Relaxed structures from a DFT study of SiMe2(NMe2)2 adsorbed on bare CoSi2(111), ending in a Si-Co-Si trilayer

They can include metastable forms and reference structures, such as a clean host or a free molecule. Learned potentials proposed many of the starting structures, and made any amorphous part.

A slab (C6Co27H18N2Si55), relaxed in r2SCAN+rVV10 with the first 27 atoms held:
108
Lattice="11.2586 0 0 -5.6293 9.7502 0 0 0 29" pbc="T T F"
Si 0 0 5
Si 3.753 0 5
Si 7.506 0 5
Si -1.876 3.25 5
Si 1.876 3.25 5
Si 5.629 3.25 5
Si -3.753 6.5 5
Si 0 6.5 5
Si 3.753 6.5 5
Co 0 2.167 5.766
Co 3.753 2.167 5.766
Co 7.506 2.167 5.766
Co -1.876 5.417 5.766
Co 1.876 5.417 5.766
Co 5.629 5.417 5.766
Co -3.753 8.667 5.766
Co 0 8.667 5.766
Co 3.753 8.667 5.766
Si 1.876 1.083 6.532
Si 5.629 1.083 6.532
Si 9.382 1.083 6.532
Si 0 4.333 6.532
Si 3.753 4.333 6.532
Si 7.506 4.333 6.532
Si -1.876 7.583 6.532
Si 1.876 7.583 6.532
Si 5.629 7.583 6.532
Si -0.014 2.162 8.036
Si 3.758 2.179 8.044
Si 7.527 2.162 8.037
Si -1.873 5.397 8.046
Si 1.885 5.412 8.041
Si 5.63 5.412 8.04
Si -3.77 8.667 8.049
Si 3.757 8.671 8.038
Si 0.025 8.668 8.05
Co 1.864 1.089 8.838
Co 5.652 1.088 8.841
Co 9.388 1.074 8.846
Co 0.006 4.321 8.832
Co 7.51 4.32 8.831
Co -1.872 7.581 8.839
Co 5.624 7.582 8.85
Co 3.758 4.338 8.854
Co 1.891 7.581 8.853
Si 3.756 0.006 9.5
Si -1.871 3.239 9.628
Si 1.88 3.254 9.633
Si 5.636 3.253 9.634
Si 0.012 6.491 9.579
Si 7.502 6.491 9.582
Si -5.626 9.745 9.642
Si 1.886 9.745 9.641
Si 3.759 6.498 9.658
Si 1.859 1.094 11.14
Si 5.671 1.095 11.143
Si 9.395 1.06 11.14
Si 0.016 4.322 11.117
Si 3.764 4.344 11.141
Si 7.509 4.321 11.115
Si -1.866 7.585 11.166
Si 1.904 7.579 11.155
Si 5.625 7.578 11.151
Co 3.764 0.022 11.761
Co -1.867 3.237 11.918
Co 1.872 3.25 11.934
Co 5.651 3.25 11.935
Co -3.745 6.505 11.866
Co 0.01 6.505 11.862
Co 1.867 9.733 11.949
Co 3.763 6.501 11.968
Co -5.595 9.731 11.951
Si 3.759 2.177 12.48
Si -1.874 5.405 12.457
Si -0.008 2.167 12.573
Si 7.528 2.17 12.571
Si 1.873 5.412 12.569
Si 5.647 5.411 12.57
Si -3.676 8.663 12.612
Si -0.055 8.665 12.61
Si 3.762 8.681 12.601
H 1.014 0.664 14.666
H 6.536 0.68 14.685
N -3.409 8.692 14.708
N -0.304 8.712 14.709
H 2.734 1.013 14.807
H 4.814 1.033 14.768
H 6.782 6.853 14.849
H 0.76 6.87 14.887
H 1.757 8.325 14.875
H 5.789 8.309 14.892
H -1.06 5.766 14.978
C 1.943 0.345 15.141
C 5.592 0.367 15.135
C -4.536 7.864 15.243
C 0.827 7.892 15.25
H -2.75 5.758 15.42
Si -1.852 8.085 15.468
C -1.794 6.235 15.632
H 1.83 0.394 16.225
H 5.671 0.428 16.221
H -4.527 7.857 16.338
H 0.832 7.915 16.344
H -1.523 6.007 16.667
C -1.864 8.747 17.22
H 3.734 0.08 17.317
H -0.975 8.386 17.743
H -2.726 8.335 17.751

A slab (C6Co27H18N2Si55), relaxed in r2SCAN+rVV10 with the first 27 atoms held:
108
Lattice="11.2586 0 0 -5.6293 9.7502 0 0 0 29" pbc="T T F"
Si 0 0 5
Si 3.753 0 5
Si 7.506 0 5
Si -1.876 3.25 5
Si 1.876 3.25 5
Si 5.629 3.25 5
Si -3.753 6.5 5
Si 0 6.5 5
Si 3.753 6.5 5
Co 0 2.167 5.766
Co 3.753 2.167 5.766
Co 7.506 2.167 5.766
Co -1.876 5.417 5.766
Co 1.876 5.417 5.766
Co 5.629 5.417 5.766
Co -3.753 8.667 5.766
Co 0 8.667 5.766
Co 3.753 8.667 5.766
Si 1.876 1.083 6.532
Si 5.629 1.083 6.532
Si 9.382 1.083 6.532
Si 0 4.333 6.532
Si 3.753 4.333 6.532
Si 7.506 4.333 6.532
Si -1.876 7.583 6.532
Si 1.876 7.583 6.532
Si 5.629 7.583 6.532
Si 0.006 2.159 8.036
Si 3.751 2.161 8.043
Si 7.517 2.164 8.044
Si -1.87 5.413 8.041
Si 1.878 5.411 8.044
Si 5.636 5.417 8.041
Si -3.754 8.666 8.04
Si 3.764 8.669 8.043
Si 0.002 8.664 8.052
Co 1.877 1.076 8.839
Co 5.634 1.077 8.846
Co 9.393 1.081 8.841
Co 0.003 4.324 8.836
Co 3.756 4.33 8.836
Co 7.516 4.333 8.842
Co -1.875 7.583 8.848
Co 1.881 7.584 8.848
Co 5.634 7.583 8.845
Si 7.513 0 9.619
Si -1.869 3.243 9.635
Si 1.878 3.241 9.624
Si 5.635 3.25 9.605
Si -3.752 6.499 9.633
Si 0.003 6.496 9.592
Si 3.762 6.497 9.624
Si -5.624 9.749 9.644
Si -1.872 9.747 9.625
Si 1.887 1.066 11.128
Si 9.396 1.075 11.13
Si 0.005 4.326 11.125
Si 3.765 4.33 11.123
Si 7.519 4.335 11.132
Si 5.639 7.579 11.136
Si 5.641 1.075 11.151
Si -1.872 7.584 11.158
Si 1.887 7.588 11.16
Co 0.007 0.003 11.945
Co -1.858 3.24 11.933
Co 1.874 3.234 11.916
Co 5.635 3.251 11.89
Co -3.748 6.498 11.929
Co 0.006 6.521 11.877
Co 3.763 6.495 11.917
Co -1.841 9.733 11.93
Co 1.873 9.74 11.921
Si 3.747 2.163 12.521
Si 7.514 2.175 12.521
Si -1.868 5.406 12.544
Si 1.889 5.394 12.499
Si 0.007 2.161 12.598
Si 5.633 5.411 12.582
Si -3.754 8.672 12.566
Si 3.764 8.662 12.564
Si 0.028 8.686 12.777
H -1.726 7.317 14.579
H 5.617 2.113 14.714
H 1.886 7.419 14.708
H 0.44 6.394 14.765
N 0.037 8.473 14.817
H 8.338 0.82 14.916
H -2.009 8.979 15.119
C 0.9 7.301 15.157
C -1.355 8.116 15.225
H 4.187 1.463 15.497
C 5.259 1.624 15.622
C 8.066 0.309 15.84
H 3.006 9.129 15.87
Si 6.231 0.095 15.974
H 0.991 7.213 16.242
H -1.352 7.765 16.258
H 5.404 2.322 16.451
H 8.391 0.931 16.68
H 3.926 0.39 17.577
N 0.244 9.345 17.58
H 2.127 8.489 17.959
C -1.037 9.568 18.22
C 1.151 8.6 18.43
H -1.539 8.621 18.467
H 0.766 7.595 18.657
H 4.719 0.374 19.158
H 1.296 9.117 19.387

A slab (C6Co27H18N2Si55), relaxed in r2SCAN+rVV10 with the first 27 atoms held:
108
Lattice="11.2586 0 0 -5.6293 9.7502 0 0 0 29" pbc="T T F"
Si 0 0 5
Si 3.753 0 5
Si 7.506 0 5
Si -1.876 3.25 5
Si 1.876 3.25 5
Si 5.629 3.25 5
Si -3.753 6.5 5
Si 0 6.5 5
Si 3.753 6.5 5
Co 0 2.167 5.766
Co 3.753 2.167 5.766
Co 7.506 2.167 5.766
Co -1.876 5.417 5.766
Co 1.876 5.417 5.766
Co 5.629 5.417 5.766
Co -3.753 8.667 5.766
Co 0 8.667 5.766
Co 3.753 8.667 5.766
Si 1.876 1.083 6.532
Si 5.629 1.083 6.532
Si 9.382 1.083 6.532
Si 0 4.333 6.532
Si 3.753 4.333 6.532
Si 7.506 4.333 6.532
Si -1.876 7.583 6.532
Si 1.876 7.583 6.532
Si 5.629 7.583 6.532
Si 0.011 2.168 8.042
Si 3.752 2.168 8.04
Si -1.862 5.414 8.046
Si 1.882 5.415 8.034
Si 5.624 5.414 8.045
Si -3.748 8.67 8.043
Si 0.01 8.663 8.041
Si 3.749 8.661 8.041
Si 7.509 2.158 8.052
Co 1.882 1.085 8.847
Co 5.632 1.081 8.847
Co 9.387 1.08 8.846
Co 0.014 4.332 8.84
Co 3.751 4.332 8.84
Co 7.51 4.325 8.844
Co -1.866 7.584 8.838
Co 1.879 7.575 8.841
Co 5.627 7.584 8.838
Si -1.867 3.247 9.604
Si 5.629 3.247 9.614
Si 1.882 3.25 9.647
Si -3.749 6.503 9.585
Si 0.008 6.493 9.638
Si 3.752 6.494 9.635
Si -5.621 9.749 9.628
Si -1.874 9.748 9.632
Si 1.879 9.747 9.607
Si 1.889 1.083 11.136
Si 0.016 4.325 11.129
Si 3.757 4.324 11.128
Si -1.861 7.584 11.126
Si 1.883 7.579 11.132
Si 5.631 7.585 11.127
Si 5.637 1.083 11.155
Si 9.394 1.077 11.155
Si 7.515 4.319 11.153
Co 7.512 0.025 11.897
Co 5.649 3.237 11.915
Co 9.38 3.232 11.899
Co -3.744 6.502 11.862
Co 0.011 6.485 11.939
Co 3.75 6.489 11.933
Co -5.621 9.745 11.922
Co -1.867 9.748 11.928
Co 1.888 3.256 11.951
Si -1.881 5.404 12.521
Si 5.636 5.418 12.505
Si 0.002 8.649 12.535
Si 3.753 8.653 12.546
Si 0.016 2.168 12.553
Si 3.755 2.166 12.573
Si 1.881 5.414 12.608
Si -3.747 8.667 12.558
Si 7.507 2.207 12.755
H 9.111 0.663 14.539
H 5.578 1.232 14.709
H 6.892 0.046 14.809
N 7.541 2.057 14.813
H 9.647 2.275 15.018
H 4.945 4.134 14.959
H -3.306 6.944 15.018
C 6.537 1.008 15.176
C 8.885 1.517 15.18
H -1.278 5.759 15.341
H 6.392 6.178 15.254
N 8.066 4.921 15.561
C 7.411 6.222 15.637
Si 7.165 3.508 15.932
C 5.34 3.828 15.927
H -1.269 4.088 15.88
C -1.798 5.035 15.977
H 8.887 1.186 16.219
H 4.789 2.941 16.246
H 6.417 0.953 16.26
H 5.128 4.621 16.649
H 7.388 6.604 16.67
H -1.711 5.377 17.019
C 7.67 2.945 17.649
H 8.751 2.894 17.78
H 7.243 1.997 17.978
H 7.303 3.717 18.332

A slab (C6Co27H18N2Si55), relaxed in rev-vdW-DF2 with the first 27 atoms held:
108
Lattice="11.3464 0 0 -5.6732 9.8263 0 0 0 29.2262" pbc="T T F"
Si 0 0 5.039
Si 3.782 0 5.039
Si 7.564 0 5.039
Si -1.891 3.275 5.039
Si 1.891 3.275 5.039
Si 5.673 3.275 5.039
Si -3.782 6.551 5.039
Si 0 6.551 5.039
Si 3.782 6.551 5.039
Co 0 2.184 5.811
Co 3.782 2.184 5.811
Co 7.565 2.184 5.811
Co -1.891 5.459 5.811
Co 1.891 5.459 5.811
Co 5.673 5.459 5.811
Co -3.782 8.735 5.811
Co 0 8.735 5.811
Co 3.782 8.735 5.811
Si 1.891 1.091 6.583
Si 5.673 1.091 6.583
Si 9.455 1.091 6.583
Si 0 4.367 6.583
Si 3.782 4.367 6.583
Si 7.564 4.367 6.583
Si -1.891 7.642 6.583
Si 1.891 7.642 6.583
Si 5.673 7.642 6.583
Si -0.018 2.18 8.098
Si 3.786 2.196 8.108
Si 7.589 2.18 8.098
Si -1.888 5.44 8.108
Si 1.899 5.454 8.103
Si 5.673 5.454 8.102
Si -3.801 8.735 8.114
Si 0.027 8.735 8.115
Si 3.786 8.739 8.097
Co 1.875 1.099 8.909
Co 5.699 1.099 8.911
Co 9.46 1.081 8.923
Co 0.004 4.356 8.904
Co 3.787 4.37 8.927
Co 7.568 4.355 8.903
Co -1.887 7.64 8.907
Co 1.909 7.641 8.92
Co 5.664 7.64 8.918
Si 3.786 0.007 9.584
Si 1.892 3.281 9.72
Si 5.681 3.28 9.72
Si 9.46 3.264 9.717
Si 0.014 6.543 9.673
Si 3.787 6.548 9.745
Si 7.559 6.542 9.674
Si 1.9 9.819 9.735
Si 5.675 9.819 9.733
Si 1.873 1.105 11.23
Si 5.713 1.106 11.231
Si 9.465 1.062 11.24
Si 0.013 4.362 11.211
Si 3.792 4.379 11.236
Si 7.568 4.361 11.209
Si -1.881 7.642 11.248
Si 1.918 7.633 11.239
Si 5.665 7.633 11.236
Co 3.792 0.022 11.864
Co 1.884 3.279 12.035
Co 5.695 3.28 12.037
Co 9.462 3.26 12.021
Co -3.778 6.561 11.977
Co 0.01 6.56 11.976
Co 3.79 6.55 12.072
Co -5.636 9.802 12.062
Co 1.873 9.803 12.063
Si 3.787 2.197 12.617
Si -1.892 5.449 12.605
Si -0.009 2.184 12.706
Si 7.582 2.185 12.707
Si 1.883 5.459 12.716
Si 5.691 5.458 12.716
Si -3.7 8.729 12.739
Si -0.065 8.73 12.738
Si 3.788 8.746 12.743
H 1.027 0.69 14.794
H 6.588 0.682 14.835
H 4.86 1.064 14.939
N -3.43 8.794 14.927
N -0.331 8.805 14.94
H 2.757 1.048 14.966
H -1.381 5.838 15.034
H 6.862 6.938 15.047
H 1.736 8.363 15.007
H 5.843 8.395 15.024
H 0.688 6.929 15.1
C 1.952 0.382 15.305
C 5.641 0.391 15.314
C -4.572 7.963 15.425
C 0.803 7.965 15.439
Si -1.878 8.208 15.721
C -1.813 6.355 15.902
H -2.808 5.927 16.082
H 1.81 0.479 16.392
H 5.743 0.497 16.406
H 0.874 8.006 16.54
H 6.728 7.97 16.527
H -1.187 6.127 16.78
H 3.742 0.17 17.539
C -1.899 8.902 17.471
H -2.77 8.501 18.012
H -1.002 8.554 18.007

A slab (C6Co27H18N2Si55), relaxed in vdW-DF2 with the first 27 atoms held:
108
Lattice="11.6053 0 0 -5.8027 10.0505 0 0 0 29.8932" pbc="T T F"
Si 0 0 5.154
Si 3.869 0 5.154
Si 7.737 0 5.154
Si -1.934 3.35 5.154
Si 1.934 3.35 5.154
Si 5.802 3.35 5.154
Si -3.869 6.7 5.154
Si 0 6.7 5.154
Si 3.869 6.7 5.154
Co 0 2.234 5.944
Co 3.869 2.234 5.944
Co 7.737 2.234 5.944
Co -1.934 5.584 5.944
Co 1.934 5.584 5.944
Co 5.802 5.584 5.944
Co -3.869 8.934 5.944
Co 0 8.934 5.944
Co 3.869 8.934 5.944
Si 1.934 1.116 6.733
Si 5.802 1.116 6.733
Si 9.671 1.116 6.733
Si 0 4.466 6.733
Si 3.869 4.466 6.733
Si 7.737 4.466 6.733
Si -1.934 7.817 6.733
Si 1.934 7.817 6.733
Si 5.802 7.817 6.733
Si 0.008 2.23 8.281
Si 3.872 2.232 8.28
Si 7.743 2.229 8.282
Si -1.927 5.581 8.283
Si 1.939 5.58 8.28
Si 5.807 5.581 8.282
Si -3.864 8.932 8.282
Si 0.007 8.932 8.283
Si 3.873 8.931 8.281
Co 1.941 1.114 9.127
Co 5.806 1.115 9.123
Co 9.678 1.114 9.122
Co 0.007 4.463 9.125
Co 3.872 4.464 9.125
Co 7.743 4.463 9.124
Co -1.928 7.817 9.124
Co 1.94 7.813 9.124
Co 5.806 7.815 9.124
Si -1.928 3.346 9.964
Si 1.939 3.347 9.972
Si 5.807 3.348 9.964
Si -3.863 6.699 9.959
Si 0.006 6.698 9.963
Si 3.873 6.697 9.969
Si -5.797 10.049 9.969
Si -1.927 10.048 9.972
Si 1.938 10.048 9.959
Si 1.951 1.111 11.503
Si 5.813 1.111 11.502
Si 9.684 1.109 11.497
Si 0.014 4.462 11.5
Si 3.878 4.462 11.501
Si 7.748 4.461 11.499
Si -1.921 7.814 11.503
Si 1.944 7.811 11.502
Si 5.811 7.811 11.499
Co 0.011 -0.001 12.326
Co -1.92 3.341 12.32
Co 1.942 3.344 12.33
Co 5.81 3.349 12.317
Co -3.861 6.697 12.311
Co 0.01 6.7 12.32
Co 3.878 6.694 12.326
Co -1.915 10.042 12.334
Co 1.941 10.043 12.311
Si 7.742 2.236 13.034
Si -1.932 5.576 13.03
Si 1.941 5.581 13.05
Si -3.864 8.934 13.04
Si 3.877 8.93 13.04
Si 0.006 2.231 13.06
Si 3.873 2.231 13.052
Si 5.811 5.583 13.056
Si 0.013 8.931 13.1
H 8.013 0.337 15.579
H 5.808 1.331 15.629
H -1.937 7.044 15.703
H 0.302 6.327 15.829
H -3.025 8.433 15.834
H 4.456 0.487 16.397
C -2.567 7.602 16.396
H 2.518 8.841 16.372
C 1.95 9.771 16.445
C 5.522 0.7 16.478
N 0.497 9.494 16.455
H -3.381 6.94 16.72
C 0.672 6.557 16.831
H 1.764 6.607 16.767
H 8.081 0.259 17.348
H 5.694 1.288 17.396
H 0.418 5.72 17.488
N -1.79 8.077 17.546
Si -0.051 8.16 17.508
H -3.086 9.701 18.06
C -2.624 8.808 18.511
H -3.437 8.167 18.874
H 1.671 8.373 19.293
C 0.58 8.451 19.272
H -2.038 9.128 19.371
H 0.321 9.442 19.655
H 0.183 7.707 19.968
